Relaxed structures: Ga(010) on SrF2(110) (fluorite structure)

The metal film is strained to fit the substrate, and the learned potential PET-MAD placed it. DFT then relaxed the substrate's upper half and the film's two nearest planes, with the rest of the film rigid.

The interface (50 F, 72 Ga and 25 Sr atoms), relaxed in r2SCAN+rVV10:
147
Lattice="-8.1506 5.7633 0 -4.0753 -11.5266 0 0 0 31.5425" pbc="T T F"
F -10.188 -7.117 5.5
F -6.113 -7.117 5.5
F -10.187 -4.403 5.502
F -6.112 -4.403 5.502
F -2.037 -4.403 5.502
F -10.188 -1.354 5.5
F -6.113 -1.354 5.5
F -2.037 -1.354 5.5
F -6.112 1.361 5.502
F -2.037 1.361 5.502
Sr -4.076 -11.523 5.627
Sr -8.151 -5.76 5.627
Sr -4.076 -5.76 5.627
Sr -8.151 0.003 5.627
Sr -4.076 0.003 5.627
F -4.076 -10.083 7.546
Sr -6.116 -8.642 7.473
F -8.151 -7.205 7.543
F -4.076 -7.205 7.543
F -8.151 -4.319 7.546
F -4.076 -4.319 7.546
Sr -10.191 -2.878 7.473
Sr -6.116 -2.879 7.473
Sr -2.04 -2.878 7.473
F -8.151 -1.441 7.543
F -4.076 -1.441 7.543
F -8.151 1.444 7.546
F -4.076 1.444 7.546
Sr -6.116 2.885 7.473
F -8.151 4.322 7.543
F -6.113 -7.204 9.581
Sr -8.151 -5.763 9.581
Sr -4.075 -5.763 9.581
F -10.188 -4.322 9.581
F -6.113 -4.322 9.581
F -2.038 -4.322 9.581
F -10.188 -1.441 9.581
F -6.113 -1.441 9.581
F -2.038 -1.441 9.581
Sr -8.151 0 9.581
Sr -4.075 0 9.581
Sr 0 0 9.581
F -6.113 1.441 9.581
F -2.038 1.441 9.581
F -6.113 4.322 9.581
F -4.115 -10.095 11.633
Sr -6.094 -8.611 11.63
F -8.165 -7.236 11.575
F -4.052 -7.211 11.582
F -8.103 -4.343 11.63
F -4.116 -4.322 11.632
Sr -6.115 -2.882 11.572
Sr -2.045 -2.873 11.647
F -8.183 1.416 11.614
Sr -6.108 2.824 11.638
F -8.116 4.28 11.565
Sr -10.176 -2.897 11.656
F -8.082 -1.432 11.673
F -4.165 -1.42 11.659
F -3.982 1.419 11.677
F -2.018 -1.216 13.418
F -6.114 -7.028 13.486
F -10.202 -1.363 13.542
F -6.129 1.187 13.523
Sr -8.071 5.697 13.537
Sr -8.218 -5.84 13.568
Sr -4.024 -5.791 13.572
F -10.173 -4.427 13.563
F -2.036 -4.358 13.621
Sr -8.226 0.028 13.621
Sr -4.044 0.011 13.641
F -6.095 4.311 13.56
F -6.145 -4.244 13.717
F -6.015 -9.977 13.968
F -6.054 -1.616 13.956
Ga -6.244 -3.083 15.344
Ga -5.561 -9.306 15.929
Ga -8.821 -2.363 16.224
Ga -3.67 -3.586 16.355
Ga -4.918 2.75 16.422
Ga -7.399 3.937 16.471
Ga -2.845 -1.094 16.654
Ga -5.007 -6.853 16.767
Ga -7.327 -5.252 16.886
Ga -11.523 -5.004 16.931
Ga -5.287 0.388 17.831
Ga -2.87 -5.725 18.037
Ga -8.419 -0.273 17.976
Ga -1.553 -3.181 18.077
Ga -3.301 -8.374 18.23
Ga -7.022 -7.698 18.224
Ga -9.477 -6.705 18.191
Ga -9.337 -4.114 18.172
Ga -2.866 1.251 18.154
Ga -7.172 2.022 18.239
Ga -4.823 -2.052 18.264
Ga -5.249 -4.622 18.367
Ga -0.987 -0.55 18.405
Ga -7.282 -2.54 18.464
Ga -4.004 -8.857 20.656
Ga -6.367 -7.569 20.656
Ga -10.117 -6.935 20.656
Ga -2.292 -5.648 20.656
Ga -6.041 -5.014 20.656
Ga -8.405 -3.727 20.656
Ga -1.966 -3.093 20.656
Ga -4.329 -1.806 20.656
Ga -8.079 -1.172 20.656
Ga -0.254 0.115 20.656
Ga -4.004 0.749 20.656
Ga -6.367 2.036 20.656
Ga -6.041 -9.817 22.081
Ga -4.329 -6.609 22.081
Ga -8.079 -5.975 22.081
Ga -10.442 -4.688 22.081
Ga -4.004 -4.054 22.081
Ga -6.367 -2.767 22.081
Ga -10.117 -2.133 22.081
Ga -2.292 -0.845 22.081
Ga -6.041 -0.212 22.081
Ga -8.405 1.076 22.081
Ga -4.329 2.997 22.081
Ga -8.079 3.631 22.081
Ga -5.348 -9.49 24.438
Ga -5.022 -6.935 24.438
Ga -7.386 -5.648 24.438
Ga -11.135 -5.014 24.438
Ga -3.311 -3.727 24.438
Ga -7.06 -3.093 24.438
Ga -9.424 -1.806 24.438
Ga -2.985 -1.172 24.438
Ga -5.348 0.115 24.438
Ga -9.098 0.749 24.438
Ga -5.022 2.67 24.438
Ga -7.386 3.957 24.438
Ga -3.311 -8.53 25.863
Ga -7.06 -7.896 25.863
Ga -9.424 -6.609 25.863
Ga -2.985 -5.975 25.863
Ga -5.348 -4.688 25.863
Ga -9.098 -4.054 25.863
Ga -1.273 -2.767 25.863
Ga -5.022 -2.133 25.863
Ga -7.386 -0.845 25.863
Ga -0.947 -0.212 25.863
Ga -3.311 1.076 25.863
Ga -7.06 1.71 25.863

The strained film alone (72 Ga atoms), relaxed in r2SCAN+rVV10:
72
Lattice="-8.1506 5.7633 0 -4.0753 -11.5266 0 0 0 31.5425" pbc="T T F"
Ga -7.515 -3.421 15.862
Ga -3.709 -3.848 16.346
Ga -2.623 -1.344 16.255
Ga -5.272 2.692 16.284
Ga -5.05 -6.881 16.394
Ga -7.849 3.942 16.427
Ga -9.548 -1.915 16.625
Ga -5.442 -9.519 16.669
Ga -7.493 -5.777 16.826
Ga -5.776 0.201 17.635
Ga -11.745 -5.347 17.868
Ga -3.377 1.008 18.05
Ga -3.039 -5.836 18.147
Ga -1.622 -3.431 18.071
Ga -3.43 -8.496 18.198
Ga -9.581 -6.851 18.188
Ga -5.57 -4.573 18.225
Ga -9.27 -4.187 18.203
Ga -4.664 -2.07 18.155
Ga -8.452 -0.098 18.185
Ga -7.073 -7.924 18.255
Ga -7.203 2.204 18.317
Ga -7.265 -2.389 18.378
Ga -1.664 -0.88 18.738
Ga -4.004 -8.857 20.656
Ga -6.367 -7.569 20.656
Ga -10.117 -6.935 20.656
Ga -2.292 -5.648 20.656
Ga -6.041 -5.014 20.656
Ga -8.405 -3.727 20.656
Ga -1.966 -3.093 20.656
Ga -4.329 -1.806 20.656
Ga -8.079 -1.172 20.656
Ga -0.254 0.115 20.656
Ga -4.004 0.749 20.656
Ga -6.367 2.036 20.656
Ga -6.041 -9.817 22.081
Ga -4.329 -6.609 22.081
Ga -8.079 -5.975 22.081
Ga -10.442 -4.688 22.081
Ga -4.004 -4.054 22.081
Ga -6.367 -2.767 22.081
Ga -10.117 -2.133 22.081
Ga -2.292 -0.845 22.081
Ga -6.041 -0.212 22.081
Ga -8.405 1.076 22.081
Ga -4.329 2.997 22.081
Ga -8.079 3.631 22.081
Ga -5.348 -9.49 24.438
Ga -5.022 -6.935 24.438
Ga -7.386 -5.648 24.438
Ga -11.135 -5.014 24.438
Ga -3.311 -3.727 24.438
Ga -7.06 -3.093 24.438
Ga -9.424 -1.806 24.438
Ga -2.985 -1.172 24.438
Ga -5.348 0.115 24.438
Ga -9.098 0.749 24.438
Ga -5.022 2.67 24.438
Ga -7.386 3.957 24.438
Ga -3.311 -8.53 25.863
Ga -7.06 -7.896 25.863
Ga -9.424 -6.609 25.863
Ga -2.985 -5.975 25.863
Ga -5.348 -4.688 25.863
Ga -9.098 -4.054 25.863
Ga -1.273 -2.767 25.863
Ga -5.022 -2.133 25.863
Ga -7.386 -0.845 25.863
Ga -0.947 -0.212 25.863
Ga -3.311 1.076 25.863
Ga -7.06 1.71 25.863

The substrate's slab alone (50 F and 25 Sr atoms), relaxed in r2SCAN+rVV10:
75
Lattice="-8.1506 5.7633 0 -4.0753 -11.5266 0 0 0 31.5425" pbc="T T F"
F -10.188 -7.117 5.5
F -6.113 -7.117 5.5
F -10.187 -4.403 5.502
F -6.112 -4.403 5.502
F -2.037 -4.403 5.502
F -10.188 -1.354 5.5
F -6.113 -1.354 5.5
F -2.037 -1.354 5.5
F -6.112 1.361 5.502
F -2.037 1.361 5.502
Sr -4.076 -11.523 5.627
Sr -8.151 -5.76 5.627
Sr -4.076 -5.76 5.627
Sr -8.151 0.003 5.627
Sr -4.076 0.003 5.627
F -4.076 -10.083 7.546
Sr -6.116 -8.642 7.473
F -8.151 -7.205 7.543
F -4.076 -7.205 7.543
F -8.151 -4.319 7.546
F -4.076 -4.319 7.546
Sr -10.191 -2.878 7.473
Sr -6.116 -2.879 7.473
Sr -2.04 -2.878 7.473
F -8.151 -1.441 7.543
F -4.076 -1.441 7.543
F -8.151 1.444 7.546
F -4.076 1.444 7.546
Sr -6.116 2.885 7.473
F -8.151 4.322 7.543
F -6.113 -7.204 9.581
Sr -8.151 -5.763 9.581
Sr -4.075 -5.763 9.581
F -10.188 -4.322 9.581
F -6.113 -4.322 9.581
F -2.038 -4.322 9.581
F -10.188 -1.441 9.581
F -6.113 -1.441 9.581
F -2.038 -1.441 9.581
Sr -8.151 0 9.581
Sr -4.075 0 9.581
Sr 0 0 9.581
F -6.113 1.441 9.581
F -2.038 1.441 9.581
F -6.113 4.322 9.581
F -4.074 -10.083 11.617
F -8.15 -7.205 11.615
F -4.075 -7.205 11.615
F -8.15 -4.32 11.617
F -4.074 -4.32 11.617
F -8.15 -1.441 11.615
F -4.075 -1.441 11.615
F -8.15 1.443 11.617
F -4.074 1.444 11.617
F -8.15 4.322 11.615
Sr -6.113 -8.644 11.688
Sr -10.188 -2.881 11.688
Sr -6.113 -2.881 11.688
Sr -2.038 -2.881 11.688
Sr -6.113 2.882 11.688
Sr -8.152 -5.765 13.537
Sr -4.077 -5.765 13.537
Sr -8.152 -0.002 13.537
Sr -4.077 -0.002 13.537
Sr -0.002 -0.002 13.537
F -10.188 -7.124 13.659
F -6.113 -7.124 13.659
F -10.187 -4.41 13.654
F -6.112 -4.41 13.654
F -2.037 -4.41 13.654
F -10.188 -1.361 13.659
F -6.113 -1.361 13.659
F -2.037 -1.361 13.659
F -6.112 1.353 13.654
F -2.037 1.353 13.654

The strained film alone (72 Ga atoms), relaxed in r2SCAN+rVV10:
72
Lattice="-8.1506 5.7633 0 -4.0753 -11.5266 0 0 0 31.5425" pbc="T T F"
Ga -5.146 -9.409 15.558
Ga -4.812 -6.817 15.555
Ga -7.184 -5.566 15.558
Ga -10.925 -4.896 15.555
Ga -3.109 -3.645 15.558
Ga -6.85 -2.975 15.555
Ga -9.222 -1.724 15.558
Ga -2.775 -1.054 15.555
Ga -5.146 0.197 15.558
Ga -8.887 0.868 15.555
Ga -4.812 2.789 15.555
Ga -7.184 4.039 15.558
Ga -3.127 -8.473 17.163
Ga -6.83 -7.772 17.157
Ga -9.24 -6.552 17.163
Ga -2.754 -5.851 17.157
Ga -5.165 -4.63 17.163
Ga -8.867 -3.93 17.157
Ga -1.089 -2.709 17.163
Ga -4.792 -2.009 17.157
Ga -7.202 -0.788 17.163
Ga -0.717 -0.088 17.157
Ga -3.127 1.133 17.163
Ga -6.83 1.833 17.157
Ga -4.13 -11.318 19.598
Ga -3.804 -8.763 19.598
Ga -6.168 -7.475 19.598
Ga -9.917 -6.841 19.598
Ga -2.092 -5.554 19.598
Ga -5.842 -4.92 19.598
Ga -8.205 -3.633 19.598
Ga -1.767 -2.999 19.598
Ga -4.13 -1.712 19.598
Ga -7.88 -1.078 19.598
Ga -3.804 0.843 19.598
Ga -6.168 2.13 19.598
Ga -5.842 -9.723 21.022
Ga -8.205 -8.436 21.022
Ga -4.13 -6.515 21.022
Ga -7.88 -5.881 21.022
Ga -10.243 -4.594 21.022
Ga -3.804 -3.96 21.022
Ga -6.168 -2.673 21.022
Ga -9.917 -2.039 21.022
Ga -2.092 -0.752 21.022
Ga -5.842 -0.118 21.022
Ga -8.205 1.17 21.022
Ga -7.88 3.725 21.022
Ga -5.149 -9.396 23.379
Ga -4.823 -6.842 23.379
Ga -7.187 -5.554 23.379
Ga -10.936 -4.92 23.379
Ga -3.111 -3.633 23.379
Ga -6.861 -2.999 23.379
Ga -9.224 -1.712 23.379
Ga -2.785 -1.078 23.379
Ga -5.149 0.209 23.379
Ga -8.898 0.843 23.379
Ga -4.823 2.764 23.379
Ga -7.187 4.051 23.379
Ga -3.111 -8.436 24.804
Ga -6.861 -7.802 24.804
Ga -9.224 -6.515 24.804
Ga -2.785 -5.881 24.804
Ga -5.149 -4.594 24.804
Ga -8.898 -3.96 24.804
Ga -1.074 -2.673 24.804
Ga -4.823 -2.039 24.804
Ga -7.187 -0.752 24.804
Ga -0.748 -0.118 24.804
Ga -3.111 1.17 24.804
Ga -6.861 1.803 24.804
